Relaxed structures from a DFT study of an O vacancy near the interface of HfO2/SiO2 on Si(001)

They can include metastable forms and reference structures, such as a clean host or a free molecule. Learned potentials proposed many of the starting structures, and made any amorphous part.

A periodic cell (H8Hf66O259Si244, charge +1, net moment 1 μB), relaxed in HSE06:
577
Lattice="10.8885 10.8885 0 -10.8885 10.8885 0 1.0762 -0.3654 37.9438" pbc="T T T"
O -2.563 8.114 0.209
O -8.03 13.618 0.156
O 2.857 13.614 0.151
O -2.565 19.001 0.202
Si -1.421 9.267 0.267
Si -6.852 14.739 0.292
Si 4.035 14.735 0.29
Si -1.42 20.151 0.261
Si 1.602 1.731 0.432
Si 2.011 7.057 0.381
Si -6.783 9.386 0.419
Si 4.109 9.392 0.422
Si 1.599 12.616 0.424
Si 2.009 17.936 0.37
Si -3.682 6.976 0.503
Si -3.681 17.86 0.496
Si -1.707 3.576 0.621
Si -3.375 12.687 0.582
Si 7.51 12.685 0.586
Si -1.706 14.466 0.617
Si 0.249 8.153 1.548
Si 0.25 19.036 1.542
Si -8.053 10.942 1.62
Si 2.835 10.945 1.621
Si 3.033 5.465 1.719
Si -5.252 8.199 1.744
Si 5.639 8.197 1.74
Si -2.401 10.907 1.716
Si 8.492 10.904 1.713
Si -5.211 13.672 1.661
Si 5.676 13.672 1.663
Si 3.032 16.35 1.715
Si -2.572 5.389 1.802
Si -2.572 16.277 1.8
Si 0.106 2.769 1.859
Si 0.106 13.656 1.853
Si -1.097 6.8 2.994
Si -9.358 9.537 2.992
Si 1.532 9.541 2.995
Si -3.853 9.578 3.043
Si 7.038 9.576 3.039
Si -6.614 12.271 2.975
Si 4.274 12.272 2.976
Si -1.097 17.688 2.99
Si 1.564 4.167 3.067
Si -6.544 6.806 3.12
Si 4.347 6.808 3.122
Si 1.563 15.053 3.063
Si -1.101 1.297 3.188
Si -3.961 4.115 3.155
Si -1.101 12.188 3.189
Si -3.961 15.003 3.155
Si -2.537 2.715 4.428
Si 0.217 5.498 4.435
Si -7.974 8.198 4.376
Si -2.48 8.173 4.363
Si 2.916 8.199 4.377
Si -5.255 10.924 4.378
Si 5.635 10.922 4.375
Si -7.956 13.635 4.37
Si -2.536 13.605 4.429
Si 2.931 13.636 4.37
Si 0.217 16.386 4.432
Si -2.479 19.06 4.36
Si -5.242 5.475 4.529
Si 5.648 5.477 4.529
Si -10.627 10.842 4.487
Si 0.262 10.845 4.489
Si -6.603 9.553 5.749
Si 4.289 9.553 5.749
Si -1.154 4.101 5.76
Si 4.255 4.092 5.792
Si -3.829 6.845 5.793
Si 7.062 6.846 5.793
Si 1.572 6.857 5.77
Si -1.149 9.508 5.784
Si -9.28 12.269 5.775
Si -3.905 12.263 5.77
Si 1.61 12.27 5.777
Si 6.983 12.261 5.768
Si -1.153 14.991 5.762
Si 4.254 14.979 5.791
Si 1.569 17.745 5.769
Si -1.151 20.394 5.782
Si 0.215 2.739 7.116
Si -2.493 5.459 7.15
Si 2.914 5.485 7.12
Si -5.226 8.203 7.121
Si 5.666 8.204 7.123
Si -7.935 10.918 7.146
Si -2.521 10.899 7.098
Si 2.957 10.918 7.147
Si 8.366 10.897 7.096
Si -5.248 13.631 7.128
Si 0.217 13.63 7.117
Si 5.638 13.626 7.126
Si 2.913 16.373 7.118
Si 0.211 8.172 7.152
Si -2.491 16.351 7.152
Si 0.208 19.06 7.152
Si -1.172 1.374 8.455
Si -3.891 4.094 8.477
Si 1.561 4.129 8.469
Si -6.596 6.826 8.472
Si -1.142 6.821 8.518
Si 4.298 6.824 8.473
Si -9.32 9.546 8.482
Si 1.575 9.545 8.483
Si -3.86 9.561 8.479
Si 7.03 9.563 8.483
Si -6.576 12.283 8.508
Si -1.169 12.267 8.456
Si 4.316 12.278 8.512
Si -3.885 14.987 8.482
Si 1.567 15.017 8.471
Si -1.141 17.711 8.523
Si 2.949 2.802 9.819
Si -5.244 5.46 9.836
Si 5.651 5.462 9.842
Si -7.939 8.2 9.839
Si 2.958 8.197 9.839
Si -5.191 10.928 9.844
Si 0.173 10.889 9.808
Si 11.058 10.889 9.813
Si -2.532 13.616 9.836
Si 8.345 13.607 9.83
Si 2.955 13.688 9.821
Si 0.213 5.456 9.864
Si -2.521 8.194 9.853
Si 8.371 8.2 9.858
Si 5.699 10.924 9.857
Si 0.221 16.347 9.863
Si 1.553 1.407 11.06
Si 1.564 12.285 11.057
Si -1.208 4.1 11.163
Si 4.313 4.122 11.247
Si -3.907 6.835 11.185
Si 1.591 6.837 11.193
Si 6.994 6.836 11.191
Si 4.362 9.543 11.185
Si -6.538 9.56 11.169
Si -1.183 9.56 11.235
Si 9.705 9.563 11.248
Si -1.183 14.989 11.172
Si 1.587 17.728 11.2
Si -3.861 12.266 11.257
Si 7.028 12.264 11.271
Si 4.317 15.01 11.251
Si 0.156 2.681 12.419
Si -7.916 11.007 12.377
Si 2.975 10.992 12.379
Si 0.186 13.563 12.426
Si -2.559 5.477 12.529
Si 0.221 8.194 12.539
Si -2.526 16.382 12.53
Si 2.967 5.533 12.586
Si -5.215 8.2 12.592
Si 5.692 8.185 12.619
Si -5.212 13.635 12.626
Si 5.678 13.639 12.64
Si 2.969 16.423 12.585
Si 0.22 19.086 12.554
Si -2.557 10.875 12.665
Si 8.333 10.875 12.687
Si 1.51 4.081 13.683
Si -9.222 9.638 13.705
Si 1.677 9.612 13.708
Si 1.544 14.956 13.703
Si -1.175 6.84 13.868
Si -6.616 12.242 13.914
Si -1.103 12.226 13.909
Si 4.282 12.223 13.911
Si 9.768 12.251 13.929
Si -1.156 17.734 13.912
Si -3.877 4.154 13.999
Si -6.631 6.945 14.018
Si 4.274 6.911 14.038
Si -3.848 15.032 13.953
Si -3.905 9.511 14.096
Si 7.009 9.495 14.13
Si 2.601 2.563 15.04
Si 0.023 5.229 15.038
Si 0.046 16.097 15.043
Si 0.562 0.22 15.123
Si 0.575 11.089 15.12
Si 2.631 13.426 15.062
Si -2.162 13.891 15.149
Si -2.177 3.02 15.196
Si -7.618 8.793 15.172
Si 3.3 8.778 15.167
Si -5.804 10.425 15.198
Si 5.102 10.416 15.202
Si 5.901 5.748 15.28
Si -5.028 5.799 15.29
Si -2.666 7.883 15.378
Si 8.239 7.87 15.454
O 1.563 1.424 15.582
O 1.562 12.303 15.568
O -1.05 15 15.642
O -1.064 4.143 15.668
O -3.826 6.802 15.764
O 7.068 6.78 15.763
H 0.774 5.88 16.135
H 0.817 16.723 16.139
O 2.989 3.413 16.372
O 3.046 14.182 16.441
O 0.358 10.282 16.537
O -2.77 13.168 16.49
O 0.315 21.158 16.514
O 2.518 8.643 16.638
H -5.509 10.833 16.602
H 5.369 10.83 16.61
O 8.148 13.192 16.554
O 2.474 19.53 16.633
O 5.249 5.243 16.681
O 5.125 16.283 16.69
O -1.94 8.208 16.827
O -1.988 19.037 16.945
Si 1.345 9.393 17.478
Si 1.296 20.281 17.476
Si 2.535 3.484 17.917
Si -2.991 13.633 18.012
Si 2.556 14.316 17.971
O 6.477 14.518 18.032
O -0.841 16.893 18.003
O 1.04 4.147 18.058
O -0.955 6.082 18.089
Si -1.12 7.692 18.125
Si 7.87 13.698 18.061
O -4.475 14.27 18.12
O 1.057 14.963 18.062
Si -5.566 15.477 18.137
Si 5.287 15.602 18.131
O 0.362 8.328 18.198
Si -1.102 18.478 18.192
O 0.333 19.219 18.223
O -1.675 14.471 18.444
O 2.582 2 18.521
O -1.657 3.594 18.529
O 3.797 4.262 18.604
O -8.86 10.312 18.587
O 2.073 10.281 18.623
O 3.808 15.13 18.634
Si -0.391 15.471 18.634
Si -0.406 4.65 18.652
O 2.529 12.874 18.678
O -3.077 12.336 18.98
O 7.515 12.457 19.012
O 5.946 5.566 19.267
O -5.049 5.724 19.279
Si -8.845 11.688 19.432
O -1.944 8.224 19.47
Si 2.003 11.622 19.519
O -1.865 18.706 19.635
O 0.518 1.214 19.805
O -4.412 10.146 19.827
O 0.397 11.884 19.811
O 6.614 10.109 19.959
O -0.13 4.874 20.226
Si -3.478 11.406 20.194
Si 7.533 11.432 20.248
O -0.199 15.642 20.219
O 9.111 11.054 20.418
O -1.876 10.732 20.55
Si -4.522 5.352 20.765
O -7.954 11.52 20.766
Si -4.547 16.078 20.793
O -3.068 4.702 20.935
Si -1.872 9.005 20.876
O 2.796 11.484 20.909
Si -0.521 0.981 20.992
Si -0.569 11.8 21.06
O -3.115 15.405 21.085
Hf -5.137 8.871 21.184
Si -1.734 18.883 21.241
Hf 5.957 8.822 21.284
O -5.656 15.049 21.416
O 6.326 6.657 21.495
O -4.519 6.828 21.472
O -6.917 8.191 21.535
O 5.314 15.219 21.482
O -3.823 12.064 21.59
Hf -1.226 4.434 21.714
O 3.207 5.757 21.675
O 7.1 12.066 21.66
O -0.986 13.206 21.743
O 3.109 16.641 21.693
O -0.643 19.874 21.736
O -0.938 2.371 21.774
O -0.651 8.695 21.77
Hf -1.227 15.319 21.803
O 4.129 8.235 21.882
O -3.161 8.833 21.887
O 7.785 8.544 22.037
O -1.617 17.443 22.042
O 2.816 3.145 22.139
O 1.545 7.699 22.149
O 1.439 18.619 22.149
Si 3.847 4.365 22.188
O 2.937 14.047 22.234
Si 3.897 15.331 22.212
O 0.209 0.315 22.281
O 0.001 11.054 22.35
Si 2.915 18.122 22.307
Si 3.006 7.188 22.376
O -5.614 10.274 22.548
O 5.358 10.288 22.579
Hf -7.77 11.933 22.678
O -1.555 6.16 22.767
Hf 3.155 11.899 22.813
O 0.334 15.596 23.131
Hf 0.674 9.163 23.179
Hf 0.66 20.169 23.163
O 0.142 4.408 23.274
Hf -3.297 7.011 23.257
O 2.553 9.945 23.311
O -8.297 9.984 23.26
Hf -3.353 17.511 23.317
Hf -4.338 11.728 23.522
Hf 6.591 11.73 23.548
O 1.526 12.693 23.606
O -6.037 12.79 23.568
O 4.929 12.829 23.609
O 1.622 1.789 23.737
O 3.813 4.579 23.844
O 3.914 15.585 23.847
O -4.456 15.884 23.822
Hf -0.435 1.634 23.876
O -4.005 5.217 23.908
O -2.067 15.746 23.93
O 3.324 7.2 24.043
Hf -0.473 12.412 23.976
O -2.505 12.871 23.962
O 8.407 12.975 23.973
O 3.308 18.234 23.957
O 5.847 7.592 24.057
O -5.089 7.69 24.053
Hf 4.432 9.182 24.139
Hf 1.862 14.709 24.149
Hf 1.834 3.792 24.236
Hf -6.513 9.272 24.225
Hf -0.585 5.971 24.678
O 0.504 7.799 24.681
O 10.6 10.703 24.713
Hf -0.484 16.918 24.7
O 0.533 18.741 24.683
O -4.62 10.165 24.847
O -0.257 10.624 24.77
O -2.189 18.31 24.765
O -2.24 7.509 24.871
O 6.211 10.137 24.895
Hf 5.01 5.901 25
Hf -3.416 14.5 25.015
Hf 5.146 16.816 25.01
O -7.142 11.156 25.146
O 3.707 11.222 25.053
Hf 7.54 14.495 25.089
O 1.315 5.483 25.346
O 0.143 13.915 25.253
O 0.153 2.95 25.359
O 1.387 16.378 25.373
O -4.326 12.564 25.5
O 6.625 12.518 25.572
Hf -6.37 13.057 25.723
Hf 4.574 13.062 25.732
O 2.734 13.865 25.829
O 5.605 14.891 25.811
O 2.716 2.993 25.929
O -5.328 14.876 25.933
Hf 2.1 7.286 26.007
O 3.673 8.749 26.018
Hf 2.15 18.2 25.979
O -7.183 8.751 26.088
O 6.678 6.246 26.323
O -4.219 6.281 26.447
O 3.694 5.99 26.497
O 8.616 9.744 26.515
O 3.778 16.924 26.451
O -1.141 6.011 26.612
O -2.288 9.778 26.569
O -1.099 16.864 26.572
Hf 8.294 7.564 26.774
Hf -0.365 10.417 26.828
Hf 10.528 10.43 26.774
Hf 6.838 10.636 26.767
Hf -4.065 10.658 26.757
O 1.472 0.74 26.899
Hf -2.597 7.588 26.86
O 1.269 9.104 26.88
Hf 3.022 10.448 26.915
O 1.466 11.645 26.867
O -2.916 14.629 26.906
O 1.284 20 26.879
O -2.95 3.729 27.003
Hf -7.867 10.446 26.994
O -0.955 12.341 27.052
O 9.926 12.312 27.139
Hf 0.928 2.662 27.234
Hf 0.942 13.577 27.163
O 4.704 11.741 27.347
O -6.183 11.796 27.376
O 6.507 8.807 27.565
O -4.422 8.858 27.578
Hf -4.384 15.798 27.908
Hf -4.35 4.935 28.001
O 1.93 17.756 28.025
O -0.916 18.787 28.009
O 1.894 6.856 28.054
O -0.911 7.937 28.055
O -0.507 3.9 28.227
O -3.627 12.029 28.179
O 7.266 11.998 28.224
O -0.493 14.794 28.187
O 2.273 14.644 28.282
O 2.239 3.768 28.35
Hf -2.013 13.386 28.39
Hf 8.866 13.373 28.441
O 4.94 14.533 28.411
Hf 3.371 5.451 28.507
O -5.984 14.571 28.486
Hf 3.374 16.351 28.458
O -2.861 17.048 28.531
O -2.839 6.168 28.634
Hf -0.926 16.736 28.738
Hf -0.902 5.846 28.763
O 5.207 6.396 28.833
O -5.697 6.398 28.88
O -8.108 9.68 28.921
O 2.784 9.691 28.869
O -0.255 10.324 28.89
O 10.623 10.297 28.868
Hf 0.843 8.499 28.993
Hf 0.824 19.383 28.975
Hf 5.608 12.745 29.232
Hf -5.296 12.763 29.221
O 0.919 1.848 29.391
Hf 5.762 8.333 29.398
Hf -5.147 8.355 29.414
O 0.923 12.757 29.354
O -3.59 14.348 29.415
O 7.291 14.335 29.477
O -5.492 10.502 29.684
O 5.401 10.48 29.671
O -7.169 12.395 29.91
O 3.727 12.388 29.895
O 0.198 6.925 30.127
O 0.184 17.805 30.1
Hf 2.349 2.967 30.238
Hf 2.361 13.858 30.194
O 9.271 12.738 30.315
O -1.616 12.754 30.271
O 2.889 15.981 30.34
O 2.889 5.103 30.39
O -3.528 8.232 30.377
O 7.37 8.205 30.383
Hf 3.597 10.357 30.534
Hf -7.285 10.376 30.572
Hf 10.884 11.341 30.6
Hf 0.01 11.375 30.601
O -1.335 4.633 30.776
O -1.341 15.524 30.751
O -6.469 8.501 30.933
O 4.406 8.476 30.901
O 0.924 9.354 30.892
O 0.893 20.228 30.887
O -5.035 13.373 31.255
O 5.858 13.352 31.268
Hf -2.959 14.125 31.412
Hf 7.938 14.114 31.454
O 1.936 0.832 31.624
O 1.942 11.733 31.61
O 1.068 3.681 31.7
O 1.071 14.566 31.656
Si -3.172 8.405 31.944
Si 7.714 8.391 31.949
Si -0.301 4.492 31.996
O 3.523 14.279 32.045
Si -0.298 15.372 31.965
O 3.516 3.384 32.073
O -3.817 4.91 32.109
O -3.817 15.801 32.097
O -1.71 7.843 32.177
Hf 0.28 7.86 32.155
O -1.715 18.711 32.191
Hf 0.272 18.738 32.15
O 2.405 7.209 32.274
O -3.415 9.946 32.337
O 7.472 9.932 32.343
O -1.005 10.98 32.284
O 9.882 10.956 32.298
O 2.409 18.094 32.255
Hf 2.526 5.187 32.483
Si -6.059 13.474 32.525
Si 4.825 13.476 32.525
Hf 2.528 16.073 32.455
O 0.357 5.811 32.635
O -3.066 12.588 32.635
O 0.364 16.689 32.606
O -7.691 9.832 32.728
O 3.21 9.836 32.702
O 7.82 12.572 32.668
O -4.37 7.581 32.763
O 6.507 7.576 32.764
Si -2.472 11.13 32.94
O -6.649 11.993 32.875
O 4.235 12.005 32.894
O 4.731 5.944 32.959
Hf -6.83 7.948 32.985
Hf 4.064 7.952 32.975
Si 8.417 11.112 32.957
Si -8.16 11.354 33.02
Si 2.733 11.355 33.005
O 4.736 16.84 32.958
O -1.117 3.588 33.104
Si -4.504 5.936 33.113
Si 6.379 5.928 33.11
O -1.105 14.472 33.08
O 0.289 8.713 33.939
O -5.458 14.178 33.861
O 5.423 14.188 33.861
O 0.295 19.584 33.935
O 1.911 0.779 34.334
O 1.91 11.66 34.321
O 2.446 5.211 34.438
O 2.439 16.096 34.411
O -3.702 5.84 34.527
O -3.704 16.719 34.521
O 8.267 10.936 34.578
O -2.621 10.954 34.561
Si -0.9 14.318 34.745
Si -0.903 3.429 34.766
O 3.424 7.624 34.825
O 3.407 18.505 34.829
O 0.623 2.881 35.105
O 0.622 13.762 35.093
O -1.633 18.34 35.249
O 3.486 2.517 35.342
O -1.267 4.898 35.314
O -1.627 7.451 35.255
O -2.095 13.389 35.259
O 3.482 13.403 35.34
O 8.797 13.377 35.276
O -1.26 15.789 35.29
Si -0.138 8.135 35.375
Si -5.778 13.666 35.393
Si 5.107 13.664 35.389
Si 2.437 17.338 35.445
Si -0.139 19.012 35.371
Si 1.954 1.947 35.47
Si -2.408 6.055 35.496
Si 2.449 6.465 35.454
O -4.686 12.448 35.529
O 6.2 12.446 35.522
Si 1.952 12.826 35.459
Si -2.407 16.938 35.487
Si -3.073 12.128 35.574
Si 7.811 12.118 35.58
O 0.942 6.99 35.732
O 0.93 17.856 35.728
O -0.087 9.215 36.614
O -5.453 14.674 36.63
O 5.434 14.67 36.628
O -0.082 20.095 36.607
O 1.87 1.253 36.927
O 2.869 5.906 36.918
O 1.868 12.134 36.918
O 2.865 16.78 36.908
O -3.033 6.003 36.99
O -3.025 16.88 36.984
O -2.734 11.683 37.076
O 8.139 11.677 37.085
H -0.153 3.635 37.234
H -5.063 9.592 37.151
H 5.828 9.599 37.153
H -0.159 14.521 37.226
O -6.79 7.889 37.889
O 4.098 7.898 37.896
